Relaxed point defects in Y2MgTe4 (R-3m)

Each is one defect in a periodic cell, named by the atoms that it adds and removes. Nearby atoms may have rearranged, and its site needn't be the most stable one. Unless it was free, the lattice is the bulk crystal's, which may come from another functional.

Mg in place of one Y atom (Mg8Te28Y13, charge -1), relaxed in r2SCAN+rVV10:
49
Lattice="-10.789 3.7374 0 -2.1578 11.2122 0 0 -4.9832 -13.9308" pbc="T T T"
Mg -6.439 -1.215 -13.903
Mg -2.164 -1.218 -13.886
Mg -8.68 2.511 -13.906
Mg -4.302 2.473 -13.893
Mg -10.816 6.223 -13.887
Mg -2.152 6.182 -13.907
Te -8.633 0.003 -12.295
Te -4.335 -0.004 -12.302
Te -10.788 3.738 -12.305
Te -6.471 3.744 -12.301
Te -2.166 3.752 -12.306
Te -8.631 7.464 -12.299
Te -4.327 7.477 -12.298
Y -6.45 1.247 -10.254
Y -10.799 1.272 -10.26
Y -8.659 4.981 -10.256
Y -10.807 8.691 -10.256
Y -4.302 4.964 -10.246
Y -6.458 8.748 -10.247
Mg -2.14 1.248 -9.774
Te -8.628 2.49 -8.661
Te -4.328 2.501 -8.651
Te -6.481 6.23 -8.677
Te -2.156 6.24 -8.662
Te -8.646 9.968 -8.666
Te -2.15 -1.267 -8.644
Te -10.759 6.24 -8.632
Te -4.315 0.002 -5.32
Te -10.779 3.738 -5.307
Te -6.477 3.746 -5.312
Te -2.16 3.745 -5.308
Te -8.633 7.471 -5.309
Te -4.312 7.48 -5.309
Te -10.788 11.207 -5.306
Y -2.159 1.246 -3.714
Y -6.471 1.251 -3.715
Y -8.632 4.988 -3.692
Y -4.322 4.989 -3.705
Y -10.79 8.714 -3.701
Y -6.477 8.727 -3.713
Y -2.154 8.726 -3.703
Te -8.61 2.492 -1.668
Te -4.307 2.491 -1.676
Te -10.802 6.215 -1.668
Te -6.476 6.25 -1.667
Te -2.156 6.231 -1.674
Te -8.633 9.98 -1.676
Te -4.323 9.966 -1.679
Mg -6.476 11.214 -0.014

One Mg vacancy (Mg15Te64Y32, charge -2), relaxed in r2SCAN+rVV10:
111
Lattice="8.6312 -4.9832 -13.9308 0 9.9664 -13.9308 8.6312 4.9832 13.9308" pbc="T T T"
Te 8.628 4.982 -22.589
Te 8.631 2.486 -19.222
Te 6.472 6.228 -19.222
Te 10.794 6.23 -19.221
Y 8.631 -0.038 -17.625
Y 6.47 3.734 -17.63
Y 10.79 3.735 -17.628
Y 4.283 7.49 -17.625
Y 8.63 7.475 -17.63
Y 12.979 7.492 -17.621
Te 8.632 -2.436 -15.608
Te 6.461 1.245 -15.58
Te 10.801 1.246 -15.579
Te 4.313 4.968 -15.579
Te 8.632 4.981 -15.578
Te 12.952 4.971 -15.578
Te 2.208 8.689 -15.607
Te 6.482 8.727 -15.579
Te 10.781 8.728 -15.577
Te 15.056 8.692 -15.606
Mg 8.63 2.486 -13.941
Mg 6.469 6.23 -13.941
Mg 10.791 6.229 -13.94
Mg 4.245 9.967 -13.925
Te 8.628 0.029 -12.278
Te 6.476 3.739 -12.279
Te 10.782 3.739 -12.278
Te 4.339 7.46 -12.277
Te 8.629 7.469 -12.278
Te 12.919 7.46 -12.277
Y 8.629 -2.524 -10.309
Y 2.129 8.734 -10.309
Y 15.131 8.734 -10.309
Y 6.471 1.232 -10.23
Y 10.786 1.231 -10.229
Y 4.304 4.988 -10.229
Y 8.629 4.981 -10.236
Y 12.957 4.988 -10.229
Y 6.46 8.724 -10.229
Y 10.799 8.726 -10.229
Te 6.499 -1.255 -8.637
Te 10.757 -1.256 -8.638
Te 4.317 2.493 -8.628
Te 8.627 2.495 -8.63
Te 12.938 2.492 -8.629
Te 6.475 6.224 -8.629
Te 10.781 6.225 -8.63
Te 2.162 6.256 -8.638
Te 15.097 6.257 -8.638
Te 4.291 9.944 -8.638
Te 12.967 9.946 -8.638
Te 8.627 9.96 -8.628
Te 4.293 0.016 -5.294
Te 8.63 0.002 -5.302
Te 12.968 0.019 -5.292
Te 2.164 3.704 -5.293
Te 6.477 3.735 -5.3
Te 10.782 3.737 -5.302
Te 15.098 3.706 -5.292
Te 4.319 7.471 -5.301
Te 8.629 7.466 -5.301
Te 12.942 7.468 -5.303
Te 6.501 11.219 -5.292
Te 10.759 11.219 -5.293
Y 6.46 1.236 -3.701
Y 10.798 1.238 -3.702
Y 4.303 4.974 -3.702
Y 8.629 4.981 -3.695
Y 12.956 4.973 -3.702
Y 6.473 8.732 -3.702
Y 10.787 8.73 -3.703
Y 2.13 1.228 -3.621
Y 15.131 1.228 -3.621
Y 8.63 12.488 -3.621
Te 4.341 2.505 -1.654
Te 8.631 2.495 -1.652
Te 12.921 2.504 -1.653
Te 6.477 6.225 -1.653
Te 10.784 6.224 -1.653
Te 8.632 9.935 -1.654
Mg 8.629 -0.001 0.001
Mg 13.012 -0.001 -0.005
Mg 2.122 3.675 -0.003
Mg 6.469 3.735 0.01
Mg 10.79 3.734 0.01
Mg 15.138 3.673 0.004
Mg 4.314 7.473 0
Mg 8.63 7.477 0.01
Mg 12.946 7.473 0
Mg 6.509 11.271 0.003
Mg 10.753 11.27 -0.004
Te 6.478 1.236 1.648
Te 10.777 1.237 1.649
Te 4.308 4.992 1.648
Te 8.628 4.983 1.648
Te 12.946 4.994 1.648
Te 6.459 8.717 1.648
Te 10.799 8.717 1.649
Te 2.202 1.271 1.676
Te 15.052 1.274 1.678
Te 8.629 12.399 1.677
Y 4.28 2.471 3.693
Y 8.628 2.488 3.701
Y 12.976 2.473 3.695
Y 6.469 6.229 3.699
Y 10.79 6.229 3.7
Y 8.63 10 3.694
Te 6.465 3.735 5.291
Te 10.788 3.735 5.292
Te 8.629 7.476 5.291
Te 8.632 4.981 8.659
